Relaxed structures: Fm-3m CaO(100) on Pmc21 ScAlN2(010) [wurtzite (10-10)]

3 cells of CaO(100) on 2 of ScAlN2(010), with [011] along [100]; the film is strained by −2.0% and −2.9% in the plane and +1.5% along its normal. The learned potential PET-MAD placed the film on the substrate, for up to three pairs of terminations. DFT then relaxed up to 6 Å on each side of the interface, with the rest of the substrate held and the rest of the film rigid, and the same atoms of each slab alone.

The strained slab of Fm-3m CaO(100) alone (24 Ca and 24 O atoms), relaxed in r2SCAN+rVV10:
48
Lattice="3.3217 0 0 0 9.8678 0 0 0 30.24" pbc="T T F"
O 3.304 1.558 6.686
Ca 1.643 3.203 6.661
O 3.304 4.847 6.686
Ca 1.643 6.492 6.66
O 3.304 8.136 6.686
Ca 1.643 9.781 6.661
O 1.643 3.203 9.046
O 1.643 6.492 9.046
O 1.643 9.782 9.046
Ca 3.304 1.558 9.057
Ca 3.304 4.848 9.057
Ca 3.304 8.137 9.057
O 3.304 1.559 11.473
Ca 1.643 3.204 11.473
O 3.304 4.848 11.473
Ca 1.643 6.493 11.473
O 3.304 8.138 11.473
Ca 1.643 9.782 11.473
Ca 3.304 1.559 13.905
O 1.643 3.204 13.905
Ca 3.304 4.848 13.905
O 1.643 6.493 13.905
Ca 3.304 8.138 13.905
O 1.643 9.782 13.905
O 3.304 1.559 16.337
Ca 1.643 3.204 16.337
O 3.304 4.848 16.337
Ca 1.643 6.493 16.337
O 3.304 8.138 16.337
Ca 1.643 9.782 16.337
Ca 3.304 1.559 18.769
O 1.643 3.204 18.769
Ca 3.304 4.848 18.769
O 1.643 6.493 18.769
Ca 3.304 8.138 18.769
O 1.643 9.782 18.769
O 3.304 1.559 21.172
Ca 1.643 3.202 21.187
O 3.304 4.848 21.172
Ca 1.643 6.492 21.187
O 3.304 8.138 21.172
Ca 1.643 9.781 21.187
Ca 3.305 1.556 23.592
O 1.643 3.201 23.551
Ca 3.305 4.845 23.592
O 1.643 6.49 23.551
Ca 3.305 8.135 23.592
O 1.643 9.78 23.551
